Relaxed structures: I-4 Zr3Te(110) on R-3m B6O(01-12)

2 cells of Zr3Te(110) on 3 of B6O(01-12), with [001] along [2-1-10]; the film is strained by −4.2% and −4.9% in the plane and +4.3% along its normal. The learned potential PET-MAD placed the film on the substrate, for up to three pairs of terminations. DFT then relaxed up to 6 Å on each side of the interface, with the rest of the substrate held and the rest of the film rigid, and the same atoms of each slab alone.

The interface (180 B, 30 O, 16 Te and 48 Zr atoms), relaxed in r2SCAN+rVV10:
274
Lattice="0 5.3727 0 -15.3913 0 0 0 0 48" pbc="T T F"
B -14.52 2.69 6.719
B -9.39 2.69 6.719
B -4.259 2.69 6.719
B -13.144 1.88 6.981
B -8.013 1.88 6.981
B -2.883 1.88 6.981
B -13.145 3.498 6.986
B -8.014 3.498 6.986
B -2.884 3.498 6.986
O -15.271 0.002 7.292
O -10.141 0.002 7.292
O -5.011 0.002 7.292
B -14.65 1.202 7.645
B -9.52 1.202 7.645
B -4.389 1.202 7.645
B -14.649 4.173 7.645
B -9.519 4.173 7.645
B -4.388 4.173 7.645
B -12.081 2.689 8.081
B -10.436 2.688 8.112
B -6.951 2.689 8.081
B -5.305 2.688 8.112
B -1.82 2.689 8.081
B -0.175 2.688 8.112
B -13.071 1.252 8.581
B -7.941 1.252 8.581
B -2.81 1.252 8.581
B -13.075 4.124 8.585
B -7.944 4.124 8.585
B -2.814 4.124 8.585
O -12.453 0 9.036
O -7.322 0 9.036
O -2.192 0 9.036
B -14.61 1.81 9.346
B -9.479 1.81 9.346
B -4.349 1.81 9.346
B -14.61 3.564 9.349
B -9.479 3.564 9.349
B -4.349 3.564 9.349
B -13.098 2.687 9.597
B -7.968 2.687 9.597
B -2.837 2.687 9.597
B -11.728 0 10.328
B -6.597 0 10.328
B -1.467 0 10.328
B -15.339 0.896 10.558
B -10.209 0.896 10.558
B -5.078 0.896 10.558
B -15.341 4.478 10.56
B -10.211 4.478 10.56
B -5.08 4.478 10.56
O -12.392 2.687 10.911
O -7.262 2.687 10.911
O -2.131 2.687 10.911
B -11.755 1.412 11.352
B -6.625 1.412 11.352
B -1.494 1.412 11.352
B -11.755 3.961 11.352
B -6.625 3.961 11.352
B -1.494 3.961 11.352
B -14.414 0 11.789
B -12.726 0 11.822
B -9.284 0 11.789
B -7.596 0 11.822
B -4.153 0 11.789
B -2.465 0 11.822
B -15.385 1.412 12.259
B -10.255 1.412 12.259
B -5.124 1.412 12.259
B -15.385 3.961 12.259
B -10.255 3.961 12.259
B -5.124 3.961 12.259
O -14.76 2.686 12.708
O -9.629 2.686 12.708
O -4.499 2.686 12.708
B -11.794 0.89 13.05
B -6.664 0.89 13.05
B -1.533 0.89 13.05
B -11.794 4.483 13.05
B -6.664 4.483 13.05
B -1.533 4.483 13.05
B -10.277 0 13.299
B -5.146 0 13.299
B -0.016 0 13.299
B -14.05 2.686 14.018
B -8.92 2.686 14.018
B -3.79 2.686 14.018
B -12.533 1.796 14.267
B -7.402 1.796 14.267
B -2.272 1.796 14.267
B -12.533 3.576 14.267
B -7.402 3.576 14.267
B -2.272 3.576 14.267
O -14.698 0 14.609
O -9.567 0 14.609
O -4.437 0 14.609
B -14.072 1.275 15.058
B -8.942 1.275 15.058
B -3.811 1.275 15.058
B -14.072 4.098 15.058
B -8.942 4.098 15.058
B -3.811 4.098 15.058
B -15.043 2.686 15.528
B -11.601 2.686 15.495
B -9.913 2.686 15.528
B -6.47 2.686 15.495
B -4.782 2.686 15.528
B -1.34 2.686 15.495
B -12.572 1.275 15.965
B -7.441 1.275 15.965
B -2.311 1.275 15.965
B -12.572 4.098 15.965
B -7.441 4.098 15.965
B -2.311 4.098 15.965
O -11.946 0 16.415
O -6.816 0 16.415
O -1.685 0 16.415
B -14.111 1.796 16.756
B -8.981 1.796 16.756
B -3.85 1.796 16.756
B -14.111 3.576 16.756
B -8.981 3.576 16.756
B -3.85 3.576 16.756
B -12.594 2.686 17.005
B -7.463 2.686 17.005
B -2.333 2.686 17.005
B -11.237 0 17.724
B -6.107 0 17.724
B -0.976 0 17.724
B -14.85 0.89 17.974
B -9.72 0.89 17.974
B -4.589 0.89 17.974
B -14.85 4.483 17.974
B -9.72 4.483 17.974
B -4.589 4.483 17.974
O -11.885 2.686 18.315
O -6.754 2.686 18.315
O -1.624 2.686 18.315
B -11.259 1.412 18.764
B -6.129 1.412 18.764
B -0.998 1.412 18.764
B -11.259 3.961 18.764
B -6.129 3.961 18.764
B -0.998 3.961 18.764
B -13.918 0 19.201
B -12.23 0 19.234
B -8.787 0 19.201
B -7.1 0 19.234
B -3.657 0 19.201
B -1.969 0 19.234
B -14.889 1.412 19.672
B -9.759 1.412 19.672
B -4.628 1.412 19.672
B -14.889 3.961 19.672
B -9.759 3.961 19.672
B -4.628 3.961 19.672
O -9.122 2.684 20.076
O -3.999 2.687 20.136
O -14.287 2.686 20.167
B -11.305 0.89 20.445
B -11.307 4.482 20.443
B -6.161 0.887 20.454
B -1.04 0.894 20.478
B -6.162 4.483 20.459
B -1.038 4.487 20.473
B -14.903 0 20.734
B -4.648 0.004 20.711
B -9.789 5.368 20.695
B -8.415 2.677 21.372
B -13.575 2.686 21.483
B -3.314 2.7 21.472
B -12.048 1.796 21.646
B -12.049 3.576 21.645
B -6.907 1.798 21.652
B -1.771 1.801 21.724
B -6.911 3.557 21.656
B -1.772 3.598 21.717
O -3.954 0.02 22.02
O -9.062 5.358 21.973
O -14.186 0 22.072
B -8.454 1.262 22.401
B -8.461 4.079 22.412
B -13.521 1.259 22.537
B -3.356 1.288 22.519
B -13.528 4.115 22.54
B -3.36 4.126 22.511
B -11.06 2.687 22.79
B -9.417 2.668 22.819
B -6.004 2.677 22.93
B -4.336 2.704 22.973
B -0.857 2.705 22.988
B -14.466 2.686 23.064
B -11.932 1.255 23.329
B -6.95 1.258 23.319
B -11.945 4.123 23.323
B -6.956 4.084 23.324
B -1.852 1.272 23.424
B -1.849 4.158 23.403
O -11.286 5.372 23.672
O -6.329 5.356 23.69
O -1.28 0.027 23.912
B -8.534 1.768 24.077
B -8.554 3.544 24.096
B -3.411 1.807 24.215
B -3.417 3.627 24.209
B -13.337 1.772 24.264
B -13.367 3.59 24.277
B -11.795 2.703 24.361
B -1.932 2.739 24.407
B -7.036 2.656 24.501
Zr -15.267 2.554 25.412
Zr -7.436 5.286 25.515
Zr -10.51 5.222 25.694
Zr -1.459 5.187 26.162
Zr -4.467 0.01 26.329
Zr -9.039 2.529 26.35
Zr -3.09 2.693 26.487
Zr -13.909 5.245 26.496
Zr -12.406 2.677 26.616
Zr -6.102 2.596 26.895
Zr -7.915 0.236 28.199
Zr -0.158 2.9 28.198
Te -10.339 3.924 28.488
Te -2.438 1.046 28.671
Te -13.34 1.314 29.075
Te -5.67 4.199 29.224
Zr -10.54 1.225 29.472
Zr -2.839 3.792 29.515
Zr -5.056 1.456 29.849
Zr -7.959 2.671 29.942
Zr -12.821 3.992 29.889
Zr -0.198 5.278 30.013
Zr -15.127 2.586 31.516
Zr -7.431 5.272 31.516
Zr -2.589 1.403 31.656
Zr -10.285 4.089 31.656
Zr -12.52 1.187 32.007
Zr -4.825 3.874 32.007
Te -9.672 1.427 32.258
Te -1.976 4.113 32.258
Te -5.193 1.179 32.817
Te -12.889 3.866 32.817
Zr -15.229 0.159 33.432
Zr -7.533 2.846 33.432
Zr -1.459 2.493 34.731
Zr -10.793 2.679 34.662
Zr -9.155 5.179 34.731
Zr -3.098 5.366 34.662
Zr -13.965 2.494 35.112
Zr -6.269 5.18 35.112
Zr -12.327 0 35.213
Zr -4.631 2.687 35.213
Zr -0.2 0.13 36.397
Zr -7.895 2.816 36.397
Te -10.23 1.146 37.03
Te -2.535 3.832 37.03
Te -5.736 1.398 37.568
Te -13.431 4.085 37.568
Zr -2.881 1.152 37.947
Zr -10.577 3.838 37.947
Zr -12.81 1.366 38.255
Zr -5.114 4.052 38.255
Zr -0.281 2.591 38.351
Zr -7.977 5.277 38.351
Zr -15.163 0.026 39.612
Zr -7.467 2.712 39.612
Zr -10.353 1.321 39.968
Zr -2.658 4.007 39.968
Zr -4.9 1.015 40.305
Zr -12.595 3.701 40.305
Te -1.979 1.357 40.859
Te -9.675 4.044 40.859
Te -12.979 1.012 41.355
Te -5.283 3.699 41.355

The strained slab of I-4 Zr3Te(110) alone (16 Te and 48 Zr atoms), relaxed in r2SCAN+rVV10:
64
Lattice="0 5.3727 0 -15.3913 0 0 0 0 30.24" pbc="T T F"
Zr -15.286 2.343 7.076
Zr -7.59 5.028 7.076
Zr -2.987 2.564 7.955
Zr -10.683 5.25 7.955
Zr -9.092 2.38 8.234
Zr -1.396 5.067 8.234
Zr -6.274 2.406 8.567
Zr -12.44 2.531 8.646
Zr -13.969 5.093 8.567
Zr -4.744 5.217 8.646
Zr -7.948 0.028 9.896
Zr -0.252 2.715 9.896
Te -2.612 1.042 10.425
Te -10.308 3.727 10.425
Te -13.52 1.233 11.043
Te -5.824 3.919 11.043
Zr -10.676 1.044 11.228
Zr -2.981 3.731 11.227
Zr -5.199 1.206 11.644
Zr -12.895 3.893 11.644
Zr -8.065 2.442 11.79
Zr -0.369 5.129 11.79
Zr -15.245 2.434 13.314
Zr -7.55 5.121 13.314
Zr -2.708 1.251 13.454
Zr -10.403 3.937 13.454
Zr -12.639 1.036 13.805
Zr -4.943 3.722 13.805
Te -9.79 1.275 14.056
Te -2.095 3.962 14.056
Te -5.311 1.028 14.615
Te -13.007 3.714 14.615
Zr -15.347 0.008 15.23
Zr -7.652 2.694 15.23
Zr -1.577 2.341 16.529
Zr -10.912 2.527 16.46
Zr -9.273 5.028 16.529
Zr -3.216 5.214 16.46
Zr -14.083 2.342 16.91
Zr -6.388 5.029 16.91
Zr -4.749 2.535 17.012
Zr -12.445 5.221 17.012
Zr -8.014 2.664 18.195
Zr -0.318 5.351 18.195
Te -10.349 0.994 18.829
Te -2.653 3.681 18.829
Te -5.854 1.246 19.366
Te -13.55 3.933 19.366
Zr -3 1 19.746
Zr -10.695 3.686 19.746
Zr -12.928 1.214 20.053
Zr -0.4 2.439 20.149
Zr -5.233 3.901 20.053
Zr -8.095 5.125 20.149
Zr -7.586 2.56 21.41
Zr -15.281 5.247 21.41
Zr -10.472 1.169 21.766
Zr -2.776 3.856 21.766
Zr -5.018 0.863 22.103
Zr -12.714 3.549 22.103
Te -2.098 1.206 22.657
Te -9.793 3.892 22.657
Te -13.097 0.861 23.154
Te -5.402 3.547 23.154

The interface (180 B, 30 O, 16 Te and 48 Zr atoms), relaxed in r2SCAN+rVV10:
274
Lattice="0 5.3727 0 -15.3913 0 0 0 0 50.4" pbc="T T F"
B -14.52 2.69 7.292
B -9.39 2.69 7.292
B -4.259 2.69 7.292
B -13.144 1.88 7.553
B -8.013 1.88 7.553
B -2.883 1.88 7.553
B -13.145 3.498 7.559
B -8.014 3.498 7.559
B -2.884 3.498 7.559
O -15.271 0.002 7.865
O -10.141 0.002 7.865
O -5.011 0.002 7.865
B -14.65 1.202 8.218
B -9.52 1.202 8.218
B -4.389 1.202 8.218
B -14.649 4.173 8.218
B -9.519 4.173 8.218
B -4.388 4.173 8.218
B -12.081 2.689 8.654
B -10.436 2.688 8.685
B -6.951 2.689 8.654
B -5.305 2.688 8.685
B -1.82 2.689 8.654
B -0.175 2.688 8.685
B -13.071 1.252 9.154
B -7.941 1.252 9.154
B -2.81 1.252 9.154
B -13.075 4.124 9.157
B -7.944 4.124 9.157
B -2.814 4.124 9.157
O -12.453 0 9.609
O -7.322 0 9.609
O -2.192 0 9.609
B -14.61 1.81 9.919
B -9.479 1.81 9.919
B -4.349 1.81 9.919
B -14.61 3.564 9.921
B -9.479 3.564 9.921
B -4.349 3.564 9.921
B -13.098 2.687 10.169
B -7.968 2.687 10.169
B -2.837 2.687 10.169
B -11.728 0 10.901
B -6.597 0 10.901
B -1.467 0 10.901
B -15.339 0.896 11.131
B -10.209 0.896 11.131
B -5.078 0.896 11.131
B -15.341 4.478 11.133
B -10.211 4.478 11.133
B -5.08 4.478 11.133
O -12.392 2.687 11.484
O -7.262 2.687 11.484
O -2.131 2.687 11.484
B -11.755 1.412 11.924
B -6.625 1.412 11.924
B -1.494 1.412 11.924
B -11.755 3.961 11.924
B -6.625 3.961 11.924
B -1.494 3.961 11.924
B -14.414 0 12.362
B -12.726 0 12.395
B -9.284 0 12.362
B -7.596 0 12.395
B -4.153 0 12.362
B -2.465 0 12.395
B -15.385 1.412 12.832
B -10.255 1.412 12.832
B -5.124 1.412 12.832
B -15.385 3.961 12.832
B -10.255 3.961 12.832
B -5.124 3.961 12.832
O -14.76 2.686 13.281
O -9.629 2.686 13.281
O -4.499 2.686 13.281
B -11.794 0.89 13.623
B -6.664 0.89 13.623
B -1.533 0.89 13.623
B -11.794 4.483 13.623
B -6.664 4.483 13.623
B -1.533 4.483 13.623
B -10.277 0 13.872
B -5.146 0 13.872
B -0.016 0 13.872
B -14.05 2.686 14.591
B -8.92 2.686 14.591
B -3.79 2.686 14.591
B -12.533 1.796 14.84
B -7.402 1.796 14.84
B -2.272 1.796 14.84
B -12.533 3.576 14.84
B -7.402 3.576 14.84
B -2.272 3.576 14.84
O -14.698 0 15.182
O -9.567 0 15.182
O -4.437 0 15.182
B -14.072 1.275 15.631
B -8.942 1.275 15.631
B -3.811 1.275 15.631
B -14.072 4.098 15.631
B -8.942 4.098 15.631
B -3.811 4.098 15.631
B -15.043 2.686 16.101
B -11.601 2.686 16.068
B -9.913 2.686 16.101
B -6.47 2.686 16.068
B -4.782 2.686 16.101
B -1.34 2.686 16.068
B -12.572 1.275 16.538
B -7.441 1.275 16.538
B -2.311 1.275 16.538
B -12.572 4.098 16.538
B -7.441 4.098 16.538
B -2.311 4.098 16.538
O -11.946 0 16.987
O -6.816 0 16.987
O -1.685 0 16.987
B -14.111 1.796 17.329
B -8.981 1.796 17.329
B -3.85 1.796 17.329
B -14.111 3.576 17.329
B -8.981 3.576 17.329
B -3.85 3.576 17.329
B -12.594 2.686 17.578
B -7.463 2.686 17.578
B -2.333 2.686 17.578
B -11.237 0 18.297
B -6.107 0 18.297
B -0.976 0 18.297
B -14.85 0.89 18.546
B -9.72 0.89 18.546
B -4.589 0.89 18.546
B -14.85 4.483 18.546
B -9.72 4.483 18.546
B -4.589 4.483 18.546
O -11.885 2.686 18.888
O -6.754 2.686 18.888
O -1.624 2.686 18.888
B -11.259 1.412 19.337
B -6.129 1.412 19.337
B -0.998 1.412 19.337
B -11.259 3.961 19.337
B -6.129 3.961 19.337
B -0.998 3.961 19.337
B -13.918 0 19.774
B -12.23 0 19.807
B -8.787 0 19.774
B -7.1 0 19.807
B -3.657 0 19.774
B -1.969 0 19.807
B -14.889 1.412 20.244
B -9.759 1.412 20.244
B -4.628 1.412 20.244
B -14.889 3.961 20.244
B -9.759 3.961 20.244
B -4.628 3.961 20.244
O -14.253 2.684 20.692
O -9.138 2.69 20.694
O -4.005 2.686 20.687
B -11.294 0.887 21.048
B -6.172 0.888 21.022
B -1.035 0.89 21.032
B -11.294 4.481 21.043
B -6.167 4.483 21.032
B -1.037 4.486 21.027
B -14.911 0 21.282
B -4.651 0.003 21.285
B -9.775 5.37 21.289
B -13.553 2.679 22.003
B -8.43 2.688 22.001
B -3.29 2.692 21.99
B -6.917 1.797 22.221
B -1.779 1.806 22.238
B -1.783 3.579 22.23
B -12.025 1.791 22.291
B -12.027 3.568 22.273
B -6.899 3.574 22.252
O -3.946 0.007 22.588
O -14.199 5.366 22.587
O -9.069 5.371 22.597
B -8.452 1.275 23.032
B -3.318 1.282 23.036
B -13.59 4.088 23.026
B -3.33 4.098 23.033
B -13.589 1.27 23.051
B -8.425 4.102 23.053
B -14.562 2.674 23.505
B -9.399 2.703 23.541
B -5.95 2.666 23.453
B -4.28 2.683 23.5
B -0.845 2.703 23.464
B -11.1 2.687 23.573
B -6.911 1.236 23.895
B -1.788 1.263 23.933
B -1.801 4.139 23.916
B -12.084 1.256 23.994
B -12.08 4.116 23.95
B -6.88 4.104 23.969
O -6.359 0.004 24.422
O -1.243 0.011 24.386
O -11.534 5.364 24.428
B -8.407 1.838 24.71
B -3.299 1.821 24.73
B -13.614 3.551 24.701
B -8.359 3.58 24.727
B -3.325 3.579 24.735
B -13.614 1.778 24.752
B -6.854 2.61 24.968
B -1.779 2.721 24.963
B -12.133 2.696 25.113
Zr -2.593 0.009 26.305
Zr -9.989 2.969 26.329
Zr -12.81 5.122 26.273
Zr -7.479 0.413 26.39
Zr -15.182 2.85 26.395
Zr -4.918 2.181 26.582
Te -10.215 0.308 27.435
Te -15.291 0.266 27.633
Te -2.415 2.887 27.797
Te -7.45 3.128 27.819
Zr -12.632 2.063 28.283
Zr -4.953 4.666 28.475
Zr -9.56 1.996 29.715
Zr -11.233 4.387 29.77
Zr -1.772 4.712 29.829
Zr -3.584 1.599 29.919
Zr -14.037 4.491 29.988
Zr -6.371 1.735 30.057
Zr -0.265 2.005 30.082
Zr -8.004 4.683 30.192
Zr -12.504 2.037 31.362
Zr -4.803 4.701 31.456
Te -10.188 0.373 32.029
Te -2.492 3.06 32.029
Te -14.636 0.625 32.583
Te -6.94 3.311 32.583
Zr -2.091 0.376 32.839
Zr -9.786 3.062 32.839
Zr -7.588 0.608 33.176
Zr -15.283 3.295 33.176
Zr -4.721 1.787 33.331
Zr -12.416 4.473 33.331
Zr -12.952 1.821 34.878
Zr -5.256 4.507 34.878
Zr -10.098 0.638 35.018
Zr -2.403 3.324 35.018
Zr -0.167 0.423 35.368
Zr -7.863 3.109 35.368
Te -3.016 0.662 35.62
Te -10.711 3.348 35.62
Te -7.495 0.414 36.178
Te -15.19 3.101 36.178
Zr -5.154 2.081 36.793
Zr -12.85 4.767 36.793
Zr -1.932 1.935 37.965
Zr -9.628 4.621 37.965
Zr -11.191 1.778 38.156
Zr -3.496 4.464 38.156
Zr -14.108 1.829 38.555
Zr -7.966 2.023 38.584
Zr -6.412 4.516 38.555
Zr -0.271 4.71 38.584
Zr -4.794 1.954 39.702
Zr -12.49 4.64 39.702
Zr -8.75 0.138 40.64
Zr -1.054 2.825 40.64
Te -2.286 0.218 40.689
Te -9.982 2.904 40.689
Zr -12.801 2.138 41.278
Zr -5.105 4.824 41.278
Zr -7.098 2.666 41.666
Zr -14.794 5.352 41.666
Te -14.937 2.667 43.153
Te -7.242 5.353 43.153

The strained slab of I-4 Zr3Te(110) alone (16 Te and 48 Zr atoms), relaxed in r2SCAN+rVV10:
64
Lattice="0 5.3727 0 -15.3913 0 0 0 0 32" pbc="T T F"
Te -2.628 2.573 6.974
Te -10.32 5.267 6.972
Zr -10.371 2.618 8.468
Zr -2.677 5.295 8.468
Zr -4.738 2.084 8.883
Zr -12.428 4.782 8.884
Te -15.201 0.225 9.44
Zr -8.693 0.185 9.382
Te -7.506 2.913 9.441
Zr -1.001 2.868 9.384
Zr -12.724 1.94 10.413
Zr -5.029 4.621 10.414
Zr -9.544 1.955 11.543
Zr -1.847 4.643 11.544
Zr -3.425 1.718 11.601
Zr -11.119 4.403 11.601
Zr -6.36 1.73 11.945
Zr -14.055 4.418 11.945
Zr -0.214 1.897 12.111
Zr -7.91 4.583 12.111
Zr -12.393 2.046 13.333
Zr -4.697 4.732 13.333
Te -10.071 0.344 13.925
Te -2.375 3.03 13.925
Te -14.519 0.595 14.479
Te -6.824 3.282 14.479
Zr -1.974 0.346 14.735
Zr -9.67 3.032 14.735
Zr -7.471 0.579 15.072
Zr -15.167 3.265 15.072
Zr -4.604 1.757 15.227
Zr -12.3 4.443 15.227
Zr -12.835 1.791 16.774
Zr -5.14 4.478 16.774
Zr -9.982 0.608 16.913
Zr -2.286 3.294 16.913
Zr -0.051 0.393 17.264
Zr -7.747 3.079 17.264
Te -2.899 0.632 17.515
Te -10.595 3.319 17.515
Te -7.378 0.384 18.074
Te -15.074 3.071 18.074
Zr -5.038 2.051 18.689
Zr -12.733 4.737 18.689
Zr -1.815 1.905 19.861
Zr -9.511 4.591 19.861
Zr -11.075 1.748 20.052
Zr -3.379 4.435 20.052
Zr -13.991 1.8 20.451
Zr -7.85 1.994 20.48
Zr -6.296 4.486 20.451
Zr -0.154 4.68 20.48
Zr -4.677 1.924 21.598
Zr -12.373 4.611 21.598
Zr -8.633 0.108 22.536
Zr -0.938 2.795 22.536
Te -2.169 0.188 22.585
Te -9.865 2.874 22.585
Zr -12.684 2.108 23.174
Zr -4.988 4.794 23.174
Zr -6.981 2.636 23.562
Zr -14.677 5.323 23.562
Te -14.821 2.637 25.049
Te -7.125 5.323 25.049
